Relaxed structures: Na2MnSnSe4

In Na2MnSnSe4, one Sn atom in 4 was replaced by Ga or In. All runs used one cell of 32 atoms, in which the atoms and the lattice relaxed.

Ga substituting for Sn in Na2MnSnSe4 (I-4), 1 in 4, spin-polarized, relaxed in PBEsol:
32
Lattice="-0.0235 0 -9.8025 -9.764 0 0.0317 -4.8702 8.705 4.9171" pbc="T T T"
Se -5.267 0.897 -7.668
Na -2.459 1.796 -7.344
Ga -7.341 2.097 -7.328
Se -9.414 0.897 -6.988
Se -6.998 3.283 -5.255
Se -12.125 7.821 -5.145
Na -9.776 3.478 -4.959
Na -4.98 0.795 -4.884
Mn -4.942 4.526 -4.892
Mn -9.785 8.417 -4.825
Se -2.824 3.302 -4.671
Se -7.406 7.842 -4.587
Se -9.979 0.89 -2.786
Se -5.177 5.112 -2.504
Sn -2.447 2.099 -2.443
Na -7.329 2.454 -2.427
Sn -7.329 6.479 -2.427
Na -12.211 6.593 -2.411
Se -9.48 5.112 -2.35
Se -4.679 0.89 -2.067
Se -7.252 7.842 -0.267
Se -2.07 3.302 -0.214
Na -9.678 0.795 0.03
Mn -9.716 4.526 0.039
Mn -4.873 8.417 -0.028
Na -4.882 3.478 0.106
Se -12.296 7.821 0.323
Se -7.659 3.283 0.401
Se -10.041 5.137 2.387
Na -7.317 6.372 2.474
Sn -12.199 6.481 2.49
Se -4.593 5.137 2.561
